Relaxed point defects in CsCaSb (P4/nmm)

Each is one defect in a periodic cell, named by the atoms that it adds and removes. Nearby atoms may have rearranged, and its site needn't be the most stable one. Unless it was free, the lattice is the bulk crystal's, which may come from another functional.

Sb in place of one Ca atom (Ca15Cs16Sb17, charge -3), loosely relaxed in r2SCAN+rVV10:
48
Lattice="0 10.8164 -8.7358 10.8164 0 -8.7358 -10.8164 0 -8.7358" pbc="T T T"
Cs -1.401 9.468 -23.029
Cs 1.304 6.881 -20.741
Sb -1.432 9.466 -19.124
Sb 4.004 9.53 -19.119
Sb -1.32 4.053 -19.049
Ca 4.008 6.793 -17.56
Ca -4.255 9.534 -17.552
Ca 1.519 3.922 -17.49
Ca -1.387 6.765 -17.488
Ca 1.283 9.478 -17.489
Ca 6.737 9.459 -17.488
Ca -9.276 9.61 -17.482
Ca -1.372 1.355 -17.422
Sb 1.332 6.726 -15.891
Sb 6.71 6.74 -15.899
Sb -4.107 6.777 -15.885
Sb 1.108 1.357 -15.655
Cs 4.105 3.73 -14.365
Cs -6.809 4.148 -14.437
Cs 4.015 9.371 -14.438
Cs -1.425 4.045 -14.286
Cs -6.68 9.783 -14.335
Cs -1.209 9.377 -14.18
Cs -4.419 1.345 -11.968
Cs 1.293 6.644 -12.001
Cs 6.699 6.684 -12.014
Cs -4.103 6.838 -11.999
Cs 1.234 1.354 -11.866
Cs 6.798 1.36 -11.573
Sb -6.858 4.408 -10.725
Sb 3.958 9.111 -10.731
Sb -1.433 4.048 -10.379
Sb 4.005 4 -10.397
Sb -1.314 9.474 -10.306
Ca -4.262 3.972 -8.823
Ca 1.285 4.047 -8.755
Ca 6.733 4.064 -8.752
Ca 4.012 6.73 -8.824
Ca -1.382 6.757 -8.755
Ca -1.489 1.349 -8.715
Ca 3.996 1.358 -8.716
Sb -5.626 1.339 -8.351
Sb 1.338 6.798 -7.16
Sb 1.308 1.356 -7.1
Sb 6.693 1.353 -7.125
Sb -3.519 1.346 -6.42
Cs -1.24 4.168 -5.449
Cs 1.612 1.355 -3.113

Sb in place of one Ca atom (Ca15Cs16Sb17, charge -5), relaxed in r2SCAN+rVV10:
48
Lattice="0 10.8164 -8.7358 10.8164 0 -8.7358 -10.8164 0 -8.7358" pbc="T T T"
Cs -1.388 9.393 -22.974
Cs 1.276 6.806 -20.72
Sb 4.055 9.521 -19.087
Sb -1.243 4.023 -19.024
Sb -1.464 9.5 -19.025
Ca 4.053 6.745 -17.606
Ca 1.83 3.583 -17.475
Ca -4.025 4.086 -17.477
Ca -1.354 6.762 -17.474
Ca 1.32 9.439 -17.478
Ca 6.789 9.437 -17.475
Ca -8.984 9.943 -17.475
Ca -4.534 9.938 -17.474
Ca -1.336 1.359 -17.347
Sb 1.388 6.654 -15.93
Sb 6.72 6.651 -15.933
Sb -4.095 6.871 -15.929
Sb 0.853 1.358 -15.267
Cs -6.761 4.208 -14.562
Cs 4.055 9.316 -14.562
Cs 4.055 3.671 -14.216
Cs -1.404 4.128 -14.232
Cs -1.302 9.394 -14.229
Cs -6.758 9.832 -14.218
Cs -4.436 1.347 -11.998
Cs 1.278 6.724 -11.98
Cs 6.829 6.713 -11.986
Cs -3.982 6.796 -11.979
Cs 1.203 1.354 -11.647
Cs 6.908 1.352 -11.648
Sb -6.766 4.558 -10.951
Sb 4.058 8.965 -10.95
Sb 4.057 4.003 -10.35
Sb -1.465 4.017 -10.281
Sb -1.242 9.505 -10.28
Ca 4.057 6.779 -8.87
Sb -6.758 1.355 -8.741
Ca 4.054 1.354 -8.738
Ca -4.533 3.586 -8.741
Ca 1.321 4.083 -8.74
Ca -1.354 6.762 -8.739
Ca -1.37 1.347 -8.611
Sb 1.389 6.868 -7.197
Sb 1.404 1.352 -7.126
Sb 6.706 1.354 -7.128
Sb -3.555 1.346 -6.529
Cs -1.32 4.129 -5.499
Cs 1.723 1.357 -3.261

Sb in place of one Ca atom (Ca15Cs16Sb17, charge -2, atomic moments summing to 0.4 μB), relaxed in r2SCAN+rVV10:
48
Lattice="0 10.8164 -8.7358 10.8164 0 -8.7358 -10.8164 0 -8.7358" pbc="T T T"
Cs -1.4 9.388 -22.96
Cs 1.398 6.8 -20.717
Sb -6.714 9.249 -19.347
Sb -1.321 4.046 -19.109
Sb -1.387 9.462 -19.074
Sb 4.088 9.469 -19.136
Ca -1.316 1.346 -17.466
Ca 1.438 3.964 -17.529
Ca -4.03 4.058 -17.47
Ca 4.074 6.749 -17.514
Ca -1.352 6.759 -17.483
Ca 1.368 9.437 -17.489
Ca 6.788 9.444 -17.472
Ca -9.358 9.558 -17.532
Ca -4.185 9.619 -17.454
Sb 1.369 6.715 -15.874
Sb 6.76 6.705 -15.869
Sb -4.06 6.801 -15.865
Sb 0.985 1.341 -15.369
Cs 4.05 3.717 -14.375
Cs -6.745 4.113 -14.37
Cs 4.078 9.394 -14.377
Cs -6.752 9.793 -14.388
Cs -1.296 9.445 -14.269
Cs -1.416 4.101 -14.224
Cs 1.397 6.708 -11.979
Cs 6.769 6.705 -11.968
Cs -4.035 6.787 -11.959
Cs -4.249 1.337 -11.865
Cs 6.853 1.341 -11.852
Cs 1.317 1.343 -11.661
Sb -6.722 4.239 -10.59
Sb 4.088 4.031 -10.397
Sb -1.315 9.465 -10.367
Sb -1.387 4.042 -10.337
Ca 4.107 1.342 -8.761
Ca 1.368 4.066 -8.752
Ca 4.074 6.757 -8.785
Ca -1.308 1.344 -8.693
Ca -4.184 3.884 -8.713
Ca -1.345 6.748 -8.75
Sb -7.71 1.367 -8.631
Sb 1.435 1.343 -7.153
Sb 6.776 1.342 -7.092
Sb 1.376 6.791 -7.142
Sb -3.754 1.344 -6.879
Cs -1.312 4.075 -5.536
Cs 1.497 1.348 -3.312

Sb in place of one Ca atom (Ca15Cs16Sb17, charge -4, atomic moments summing to 0.3 μB), relaxed in r2SCAN+rVV10:
48
Lattice="0 10.8164 -8.7358 10.8164 0 -8.7358 -10.8164 0 -8.7358" pbc="T T T"
Cs -1.381 9.413 -22.984
Cs 1.259 6.78 -20.714
Sb 4.038 9.528 -19.084
Sb -1.233 4.009 -19.043
Sb -1.461 9.486 -19.031
Ca 4.042 6.762 -17.611
Ca -4.026 4.068 -17.493
Ca -1.34 6.733 -17.48
Ca 1.306 9.438 -17.468
Ca 6.789 9.456 -17.494
Ca -4.43 9.755 -17.532
Ca -1.338 1.356 -17.364
Ca 1.852 3.609 -17.444
Ca -8.963 9.914 -17.439
Sb 1.393 6.649 -15.921
Sb 6.725 6.686 -15.939
Sb -4.091 6.838 -15.936
Sb 0.921 1.355 -15.351
Cs -6.768 4.186 -14.531
Cs 4.053 9.337 -14.535
Cs -1.367 9.413 -14.258
Cs 4.04 3.797 -14.204
Cs -1.392 4.105 -14.244
Cs -6.764 9.719 -14.202
Cs -4.423 1.352 -11.975
Cs 1.257 6.747 -11.977
Cs 6.807 6.716 -11.993
Cs -4.003 6.8 -11.992
Cs 1.215 1.352 -11.686
Cs 6.872 1.354 -11.664
Sb -6.777 4.5 -10.905
Sb 4.039 9.026 -10.895
Sb -1.459 4.03 -10.288
Sb 4.039 3.996 -10.349
Sb -1.233 9.518 -10.302
Ca 4.045 6.76 -8.872
Ca -4.428 3.767 -8.795
Ca 4.032 1.354 -8.715
Ca 1.307 4.083 -8.733
Ca -1.341 6.79 -8.748
Ca -1.419 1.349 -8.639
Sb -6.385 1.353 -8.515
Sb 1.393 6.872 -7.189
Sb 1.344 1.352 -7.112
Sb 6.707 1.354 -7.126
Sb -3.754 1.345 -6.625
Cs -1.377 4.114 -5.526
Cs 1.632 1.352 -3.237

Cs in place of one Sb atom (Ca16Cs17Sb15, charge +2), relaxed in r2SCAN+rVV10:
48
Lattice="0 10.8164 -8.7358 10.8164 0 -8.7358 -10.8164 0 -8.7358" pbc="T T T"
Cs -1.387 8.713 -23.021
Cs 1.474 6.735 -20.723
Sb -1.309 9.512 -19.252
Sb -1.305 4.061 -19.157
Sb -6.815 9.493 -19.115
Sb 4.181 9.471 -19.097
Ca -1.318 6.828 -17.621
Ca -4.034 9.514 -17.59
Ca 1.405 9.493 -17.564
Ca -3.968 4.077 -17.457
Ca 1.338 4.095 -17.506
Ca 4.092 6.758 -17.512
Ca 6.849 9.446 -17.443
Sb 6.799 6.668 -15.929
Sb 1.379 6.802 -15.914
Sb -4.019 6.85 -15.933
Cs -6.761 4.116 -14.32
Cs 4.223 4.195 -14.301
Cs -1.404 4.809 -14.29
Cs -6.576 9.32 -14.294
Cs 4.044 9.415 -14.323
Cs -1.317 9.533 -14.32
Cs -1.186 1.346 -13.277
Cs 6.839 1.351 -11.991
Cs 6.718 6.721 -11.958
Cs 1.466 6.788 -11.987
Cs -4.608 1.35 -11.949
Cs 2.069 1.351 -11.905
Cs -4.098 6.789 -11.939
Sb -1.308 4.006 -10.508
Sb -6.813 4.03 -10.368
Sb 4.181 4.051 -10.371
Sb -1.308 9.462 -10.406
Ca -1.316 6.693 -8.879
Ca -1.32 1.348 -8.798
Ca 9.501 1.356 -8.83
Ca -4.033 4.003 -8.845
Ca 1.41 4.026 -8.83
Ca 4.091 6.765 -8.786
Ca 1.342 9.425 -8.767
Ca -6.814 1.351 -8.703
Ca 4.182 1.355 -8.66
Sb -4.072 1.349 -7.158
Sb 1.403 1.352 -7.178
Sb 1.383 6.714 -7.18
Sb 6.893 1.357 -7.053
Cs -1.312 3.982 -5.588
Cs 1.345 1.354 -3.303

Cs in place of one Sb atom (Ca16Cs17Sb15, charge +4), loosely relaxed in r2SCAN+rVV10:
48
Lattice="0 10.8164 -8.7358 10.8164 0 -8.7358 -10.8164 0 -8.7358" pbc="T T T"
Cs -1.482 8.677 -22.968
Cs 1.495 6.879 -20.767
Sb -1.326 4.064 -19.161
Sb -1.294 9.516 -19.229
Sb -6.813 9.504 -19.116
Sb 4.187 9.47 -19.072
Ca 1.336 4.33 -17.708
Ca -1.342 6.855 -17.586
Ca -3.999 9.51 -17.58
Ca -6.711 6.754 -17.487
Ca 4.113 6.771 -17.485
Ca 1.416 9.477 -17.528
Ca -3.991 4.108 -17.403
Ca 6.824 9.409 -17.4
Sb 6.794 6.643 -15.905
Sb 1.372 6.775 -15.883
Sb -4.025 6.876 -15.913
Cs -6.794 4.131 -14.305
Cs 4.313 4.234 -14.254
Cs -6.505 9.29 -14.263
Cs 4.027 9.39 -14.302
Cs -1.303 9.542 -14.312
Cs -1.481 4.811 -14.248
Cs -1.134 1.342 -13.242
Cs 6.732 1.347 -12.034
Cs -4.576 1.359 -12.016
Cs 1.477 6.648 -12.03
Cs 6.711 6.714 -11.908
Cs -4.106 6.802 -11.932
Cs 2.058 1.355 -11.707
Sb -1.295 4.001 -10.503
Sb -6.809 4.024 -10.378
Sb -1.335 9.453 -10.426
Sb 4.188 4.055 -10.332
Ca 9.247 1.349 -9.041
Ca 1.326 9.19 -8.975
Ca -6.588 1.357 -8.869
Ca -1.344 6.665 -8.855
Ca -1.31 1.353 -8.778
Ca -3.999 4.014 -8.844
Ca 1.413 4.047 -8.795
Ca 4.218 1.352 -8.613
Sb 1.419 1.354 -7.201
Sb -4.07 1.352 -7.142
Sb 1.372 6.747 -7.145
Sb 6.944 1.353 -7.022
Cs -1.307 3.981 -5.573
Cs 1.342 1.354 -3.397

Cs in place of one Sb atom (Ca16Cs17Sb15, charge -2), relaxed in r2SCAN+rVV10:
48
Lattice="0 10.8164 -8.7358 10.8164 0 -8.7358 -10.8164 0 -8.7358" pbc="T T T"
Cs -1.406 9.415 -23.016
Cs 1.283 6.901 -20.821
Sb -6.729 9.315 -19.353
Sb -1.494 4.094 -19.331
Sb 3.987 9.393 -19.057
Sb -1.404 9.422 -18.946
Ca 1.273 4.04 -17.889
Ca 6.783 9.493 -17.552
Ca -1.209 1.426 -17.468
Ca 4.048 6.676 -17.505
Ca -9.378 9.598 -17.458
Ca -1.389 6.651 -17.431
Ca -4.182 9.434 -17.43
Ca 1.301 9.311 -17.346
Sb 6.807 6.813 -15.958
Sb -4.128 6.69 -15.869
Sb 1.37 6.492 -15.818
Cs 2.3 2.216 -14.791
Cs -6.789 4.029 -14.42
Cs 4.093 9.457 -14.395
Cs -1.439 9.379 -14.264
Cs -1.507 4.115 -14.203
Cs -6.685 9.27 -14.184
Cs 4.665 4.669 -13.864
Cs -3.916 1.289 -12.082
Cs 7.001 7.008 -12.002
Cs 6.705 1.324 -11.947
Cs -4.064 6.736 -11.933
Cs 1.315 6.703 -11.946
Cs 1.203 1.222 -11.486
Sb -6.74 4.076 -10.593
Sb 3.947 3.95 -10.354
Sb -1.315 9.5 -10.414
Sb -1.436 3.989 -10.322
Ca -6.778 1.259 -9.163
Ca -4.149 4.046 -8.757
Ca 6.707 4.018 -8.849
Ca 4.013 6.707 -8.847
Ca -1.327 6.784 -8.808
Ca 3.991 1.29 -8.715
Ca 1.284 3.991 -8.72
Ca -1.519 1.304 -8.601
Sb 6.739 1.355 -7.185
Sb 1.35 6.726 -7.177
Sb 1.262 1.269 -7.12
Sb -4.333 1.368 -7.073
Cs -1.362 4.098 -5.644
Cs 1.277 1.271 -3.334

Cs in place of one Sb atom (Ca16Cs17Sb15, charge +3, atomic moments summing to 0.2 μB), relaxed in r2SCAN+rVV10:
48
Lattice="0 10.8164 -8.7358 10.8164 0 -8.7358 -10.8164 0 -8.7358" pbc="T T T"
Cs -1.438 8.703 -22.995
Cs 1.474 6.782 -20.739
Sb -1.304 9.513 -19.248
Sb -1.308 4.057 -19.15
Sb -6.818 9.498 -19.11
Sb 4.183 9.471 -19.094
Ca 1.339 4.198 -17.581
Ca -1.33 6.84 -17.606
Ca -4.018 9.51 -17.586
Ca 1.408 9.49 -17.558
Ca 4.099 6.767 -17.504
Ca -3.979 4.089 -17.436
Ca 6.836 9.432 -17.427
Sb 6.795 6.66 -15.919
Sb 1.375 6.795 -15.901
Sb -4.023 6.859 -15.924
Cs -6.773 4.119 -14.316
Cs 4.273 4.23 -14.281
Cs -1.448 4.818 -14.264
Cs -6.535 9.287 -14.279
Cs 4.035 9.408 -14.316
Cs -1.309 9.542 -14.315
Cs -1.17 1.349 -13.251
Cs -4.607 1.352 -11.982
Cs 6.805 1.35 -12.007
Cs 1.465 6.742 -12.003
Cs 6.722 6.719 -11.937
Cs -4.096 6.793 -11.931
Cs 2.077 1.35 -11.846
Sb -1.306 4.007 -10.51
Sb -6.813 4.023 -10.365
Sb 4.182 4.05 -10.361
Sb -1.312 9.463 -10.405
Ca 9.394 1.353 -8.91
Ca -1.329 6.68 -8.866
Ca -6.712 1.351 -8.77
Ca -1.318 1.351 -8.796
Ca -4.017 4.007 -8.842
Ca 1.409 4.031 -8.824
Ca 4.098 6.756 -8.776
Ca 1.339 9.324 -8.844
Ca 4.194 1.354 -8.645
Sb 1.406 1.352 -7.191
Sb 1.38 6.725 -7.166
Sb -4.074 1.348 -7.148
Sb 6.914 1.355 -7.04
Cs -1.306 3.977 -5.582
Cs 1.346 1.354 -3.349

Cs in place of one Sb atom (Ca16Cs17Sb15, charge +1, atomic moments summing to 0.2 μB), relaxed in r2SCAN+rVV10:
48
Lattice="0 10.8164 -8.7358 10.8164 0 -8.7358 -10.8164 0 -8.7358" pbc="T T T"
Cs -1.362 8.671 -22.983
Cs 1.464 6.729 -20.726
Sb -1.324 9.527 -19.256
Sb -1.319 4.087 -19.22
Sb -6.823 9.471 -19.119
Sb 4.194 9.476 -19.097
Ca -1.318 6.832 -17.629
Ca -4.05 9.507 -17.596
Ca 1.401 9.517 -17.593
Ca -1.205 1.415 -17.472
Ca -3.936 4.068 -17.457
Ca 4.073 6.764 -17.517
Ca 1.268 4.082 -17.412
Ca -9.473 9.433 -17.405
Ca 6.868 9.46 -17.436
Sb 6.785 6.668 -15.945
Sb -4.024 6.846 -15.945
Sb 1.376 6.872 -15.917
Cs -6.76 4.099 -14.315
Cs 4.161 4.189 -14.32
Cs -6.583 9.286 -14.283
Cs 4.049 9.424 -14.323
Cs -1.318 9.542 -14.321
Cs -1.385 4.909 -14.208
Cs -1.111 1.379 -13.439
Cs 2.091 1.333 -11.985
Cs 6.876 1.355 -11.977
Cs 6.72 6.7 -11.973
Cs 1.467 6.801 -11.974
Cs -4.523 1.345 -11.929
Cs -4.109 6.804 -11.929
Sb -1.33 3.993 -10.5
Sb 4.196 4.039 -10.384
Sb -1.292 9.478 -10.383
Sb -6.842 4.023 -10.343
Ca 1.409 3.994 -8.868
Ca -1.313 6.688 -8.88
Ca -1.334 1.345 -8.807
Ca -4.059 3.996 -8.845
Ca 4.089 6.745 -8.795
Ca -6.884 1.325 -8.683
Ca 4.176 1.355 -8.672
Sb -4.092 1.342 -7.164
Sb 1.396 1.35 -7.178
Sb 1.383 6.638 -7.195
Sb 6.877 1.353 -7.069
Cs -1.317 3.973 -5.631
Cs 1.342 1.357 -3.269

Cs in place of one Ca atom (Ca15Cs17Sb16, charge -1), relaxed in r2SCAN+rVV10:
48
Lattice="0 10.8164 -8.7358 10.8164 0 -8.7358 -10.8164 0 -8.7358" pbc="T T T"
Cs -1.396 9.446 -22.986
Cs 1.335 6.804 -20.699
Sb -6.763 9.181 -19.305
Sb -1.344 4.052 -19.105
Sb -1.361 9.466 -19.101
Sb 4.056 9.503 -19.128
Ca 1.37 4.042 -17.476
Ca -1.354 6.758 -17.476
Ca 4.054 6.806 -17.497
Ca -9.448 9.481 -17.474
Ca -4.079 9.482 -17.478
Ca 1.354 9.469 -17.474
Ca 6.759 9.47 -17.475
Sb -4.059 6.769 -15.845
Sb 1.351 6.755 -15.845
Sb 6.757 6.755 -15.848
Sb 1.067 1.353 -15.65
Cs 4.051 4.005 -14.277
Cs -6.764 4.087 -14.339
Cs -1.394 4.078 -14.251
Cs -1.315 9.447 -14.251
Cs 4.056 9.437 -14.339
Cs -6.758 9.514 -14.277
Cs 1.331 6.717 -11.966
Cs 6.777 6.716 -11.963
Cs -4.033 6.802 -11.965
Cs -4.105 1.356 -11.94
Cs 1.324 1.351 -11.871
Cs 6.787 1.353 -11.874
Sb -6.759 4.341 -10.569
Sb 4.056 4.019 -10.392
Sb -1.361 4.057 -10.37
Sb -1.344 9.466 -10.37
Ca 4.057 6.716 -8.761
Cs -6.761 1.352 -8.744
Ca -1.305 1.355 -8.718
Ca 4.054 1.352 -8.737
Ca 9.416 1.351 -8.718
Ca -4.075 4.04 -8.739
Ca 1.352 4.05 -8.74
Ca 6.758 4.055 -8.739
Ca -1.352 6.762 -8.739
Sb 1.389 1.351 -7.081
Sb 6.721 1.355 -7.083
Sb 1.354 6.766 -7.111
Sb -3.773 1.354 -6.914
Cs -1.311 4.079 -5.514
Cs 1.398 1.349 -3.205

Ca in place of one Sb atom (Ca17Cs16Sb15, charge +3), relaxed in r2SCAN+rVV10:
48
Lattice="0 10.8164 -8.7358 10.8164 0 -8.7358 -10.8164 0 -8.7358" pbc="T T T"
Cs -1.524 8.75 -22.719
Cs 1.467 6.868 -20.662
Sb -1.325 4.24 -19.253
Sb -6.76 9.479 -19.122
Sb -1.278 9.529 -19.06
Sb 4.157 9.502 -19.001
Ca 1.321 4.166 -17.636
Ca -1.329 6.862 -17.471
Ca -4.023 9.485 -17.504
Ca -3.937 4.141 -17.423
Ca -6.729 6.77 -17.448
Ca 4.085 6.754 -17.443
Ca 6.876 9.385 -17.412
Ca 1.419 9.455 -17.404
Sb 1.37 6.692 -15.816
Sb 6.768 6.689 -15.82
Sb -4.046 6.83 -15.817
Ca -0.467 1.306 -15.402
Cs 4.121 4.18 -14.259
Cs -1.328 9.526 -14.305
Cs -6.731 4.152 -14.232
Cs -6.678 9.33 -14.243
Cs 4.08 9.383 -14.243
Cs -1.519 4.735 -14.002
Cs 6.35 1.355 -12.139
Cs -3.913 1.347 -11.965
Cs 1.465 6.652 -11.932
Cs 6.648 6.691 -11.881
Cs -4.147 6.816 -11.859
Cs 1.481 1.36 -11.628
Sb -1.322 9.301 -10.487
Sb -6.774 4.041 -10.367
Sb -1.281 3.996 -10.317
Sb 4.156 4.023 -10.271
Ca 9.099 1.365 -9.756
Ca 1.341 9.345 -8.915
Ca -6.69 1.348 -8.848
Ca -4.029 4.033 -8.763
Ca 1.423 4.073 -8.667
Ca -1.325 6.664 -8.727
Ca -1.312 1.351 -8.638
Ca 4.24 1.356 -8.599
Sb -4.12 1.35 -7.131
Sb 1.479 1.356 -7.108
Sb 7.28 1.353 -7.139
Sb 1.373 6.833 -7.076
Cs -1.329 3.99 -5.577
Cs 1.545 1.359 -3.34

Ca in place of one Sb atom (Ca17Cs16Sb15, charge +5), loosely relaxed in r2SCAN+rVV10:
48
Lattice="0 10.8164 -8.7358 10.8164 0 -8.7358 -10.8164 0 -8.7358" pbc="T T T"
Cs -1.382 9.14 -22.806
Cs 1.48 6.889 -20.675
Sb 4.356 9.602 -19.059
Sb -6.598 9.448 -19.041
Sb -1.231 9.444 -18.975
Sb -1.254 3.805 -18.888
Ca 1.534 4.344 -17.659
Ca -6.54 6.675 -17.455
Ca -1.219 6.776 -17.355
Ca 4.266 6.844 -17.448
Ca 1.51 9.485 -17.39
Ca -3.9 9.449 -17.329
Ca -3.908 4.116 -17.18
Ca 6.902 9.398 -17.224
Ca -1.082 1.342 -17.043
Sb 1.52 6.761 -15.792
Sb -3.877 6.772 -15.71
Sb 6.939 6.754 -15.718
Cs -6.475 8.773 -14.156
Cs -6.69 4.005 -14.139
Cs -1.364 4.379 -14.063
Cs 4.353 4.767 -14.14
Cs -1.256 9.55 -14.108
Cs 4.149 9.505 -14.137
Cs 4.287 1.348 -13.023
Cs -3.802 1.356 -11.964
Cs 1.468 6.646 -11.923
Cs 7.002 6.693 -11.766
Cs -3.834 6.817 -11.783
Cs 1.011 1.336 -11.64
Ca 7.3 1.386 -10.641
Sb 4.391 3.909 -10.314
Sb -6.598 4.075 -10.303
Sb -1.229 4.068 -10.253
Sb -1.252 9.715 -10.164
Ca -6.335 1.355 -8.914
Ca 1.53 9.175 -8.928
Ca 1.512 4.024 -8.673
Ca -1.278 1.355 -8.559
Ca -3.895 4.074 -8.597
Ca -1.226 6.742 -8.634
Ca 4.158 1.344 -8.519
Sb 6.979 1.343 -7.069
Sb 1.526 6.746 -7.083
Sb 1.449 1.354 -7.036
Sb -3.977 1.354 -6.922
Cs -1.247 3.98 -5.38
Cs 1.45 1.347 -3.245

Ca in place of one Sb atom (Ca17Cs16Sb15, charge -1, atomic moments summing to 0.9 μB), loosely relaxed in r2SCAN+rVV10:
48
Lattice="0 10.8164 -8.7358 10.8164 0 -8.7358 -10.8164 0 -8.7358" pbc="T T T"
Cs -1.571 9.245 -22.931
Cs 1.351 6.827 -20.721
Sb -1.382 4.086 -19.235
Sb -6.73 9.434 -19.237
Sb -1.352 9.465 -19.072
Sb 4.054 9.467 -19.07
Ca 1.347 4.036 -17.548
Ca -1.348 6.736 -17.505
Ca 4.048 6.732 -17.507
Ca -4.081 9.468 -17.505
Ca 6.79 9.473 -17.507
Ca 1.35 9.443 -17.433
Sb 1.352 6.746 -15.86
Sb -4.056 6.76 -15.877
Sb 6.761 6.76 -15.886
Ca 1.354 1.347 -15.346
Cs -6.743 4.074 -14.329
Cs -1.369 9.448 -14.33
Cs 4.06 9.462 -14.338
Cs -1.554 4.26 -14.198
Cs 4.273 4.275 -14.196
Cs -6.556 9.261 -14.198
Cs -3.988 1.349 -11.984
Cs 6.695 1.354 -11.985
Cs 1.355 6.692 -11.985
Cs -4.056 6.76 -11.928
Cs 6.761 6.758 -11.943
Cs 1.352 1.354 -11.421
Sb -6.737 4.079 -10.495
Sb -1.375 9.442 -10.496
Sb -1.35 4.054 -10.334
Sb 4.057 4.057 -10.336
Ca -6.779 1.346 -8.814
Ca 9.485 1.357 -8.813
Ca -4.085 4.047 -8.77
Ca 6.785 4.052 -8.768
Ca -1.343 6.79 -8.771
Ca 4.052 6.785 -8.769
Ca 1.358 9.482 -8.815
Ca -1.374 1.349 -8.696
Ca 4.079 1.355 -8.697
Ca 1.355 4.078 -8.697
Sb -4.071 1.351 -7.123
Sb 1.353 1.352 -7.119
Sb 6.776 1.352 -7.123
Sb 1.353 6.775 -7.123
Cs -1.354 4.058 -5.602
Cs 1.354 1.351 -3.282

Ca in place of one Sb atom (Ca17Cs16Sb15, charge -3, atomic moments summing to 0.5 μB), loosely relaxed in r2SCAN+rVV10:
48
Lattice="0 10.8164 -8.7358 10.8164 0 -8.7358 -10.8164 0 -8.7358" pbc="T T T"
Cs -1.554 9.297 -22.895
Cs 1.349 6.836 -20.727
Sb -1.386 4.097 -19.258
Sb -6.724 9.426 -19.259
Sb -1.367 9.436 -19.041
Sb 4.072 9.441 -19.041
Ca -1.265 1.352 -17.535
Ca 1.352 3.93 -17.515
Ca -1.337 6.713 -17.492
Ca 4.047 6.708 -17.499
Ca -6.777 6.81 -17.492
Ca -4.097 9.472 -17.5
Ca 6.807 9.473 -17.509
Ca -9.462 9.582 -17.518
Ca 1.352 9.448 -17.448
Sb -4.056 6.76 -15.885
Sb 1.36 6.754 -15.879
Sb 6.761 6.76 -15.88
Ca 1.354 1.351 -15.144
Cs -6.739 4.081 -14.37
Cs -1.372 9.442 -14.369
Cs 4.061 9.462 -14.362
Cs -1.51 4.218 -14.165
Cs 4.252 4.223 -14.158
Cs -6.597 9.298 -14.164
Cs -3.924 1.353 -12.018
Cs 6.629 1.352 -12.017
Cs 1.355 6.684 -11.987
Cs -4.056 6.76 -11.952
Cs 6.761 6.759 -11.944
Cs 1.351 1.354 -11.484
Sb -6.73 4.095 -10.538
Sb -1.383 9.427 -10.539
Sb -1.368 4.08 -10.305
Sb 4.071 4.085 -10.304
Ca -6.847 1.354 -8.799
Ca -4.103 4.048 -8.772
Ca 6.803 4.046 -8.763
Ca -1.342 6.813 -8.762
Ca -1.358 1.348 -8.724
Ca 4.063 1.356 -8.724
Ca 1.353 4.073 -8.713
Sb 6.748 1.346 -7.151
Sb -4.042 1.356 -7.152
Sb 1.353 1.353 -7.117
Sb 1.344 6.763 -7.138
Cs -1.354 4.057 -5.627
Cs 1.357 1.351 -3.289

Ca in place of one Sb atom (Ca17Cs16Sb15, charge +2, atomic moments summing to 0.2 μB), relaxed in r2SCAN+rVV10:
48
Lattice="0 10.8164 -8.7358 10.8164 0 -8.7358 -10.8164 0 -8.7358" pbc="T T T"
Cs -1.504 8.721 -22.676
Cs 1.466 6.845 -20.661
Sb -1.35 4.248 -19.297
Sb -6.769 9.47 -19.14
Sb -1.297 9.52 -19.015
Sb 4.157 9.486 -19.002
Ca 1.294 4.065 -17.63
Ca 4.077 6.739 -17.451
Ca -6.738 6.785 -17.454
Ca -1.336 6.831 -17.481
Ca -4.053 9.484 -17.499
Ca -3.925 4.127 -17.443
Ca 6.893 9.398 -17.437
Ca 1.419 9.456 -17.405
Sb 1.367 6.677 -15.844
Sb 6.76 6.696 -15.828
Sb -4.056 6.822 -15.824
Ca -0.395 1.329 -15.282
Cs -6.703 4.141 -14.265
Cs 4.071 4.138 -14.256
Cs 4.111 9.393 -14.269
Cs -1.343 9.518 -14.334
Cs -6.728 9.37 -14.238
Cs -1.507 4.783 -13.954
Cs 6.437 1.355 -12.103
Cs -3.868 1.347 -11.974
Cs 1.465 6.676 -11.93
Cs 6.631 6.689 -11.891
Cs -4.167 6.812 -11.865
Cs 1.5 1.36 -11.557
Sb -1.345 9.279 -10.549
Sb -6.774 4.053 -10.397
Sb -1.297 4.004 -10.28
Sb 4.154 4.038 -10.272
Ca 9.3 1.357 -9.686
Ca -6.76 1.351 -8.867
Ca 1.303 9.453 -8.896
Ca -4.054 4.033 -8.759
Ca 1.42 4.068 -8.667
Ca -1.331 6.693 -8.738
Ca -1.326 1.352 -8.622
Ca 4.239 1.354 -8.612
Sb 7.273 1.352 -7.168
Sb -4.158 1.351 -7.133
Sb 1.473 1.353 -7.105
Sb 1.369 6.842 -7.103
Cs -1.339 3.998 -5.602
Cs 1.567 1.356 -3.366
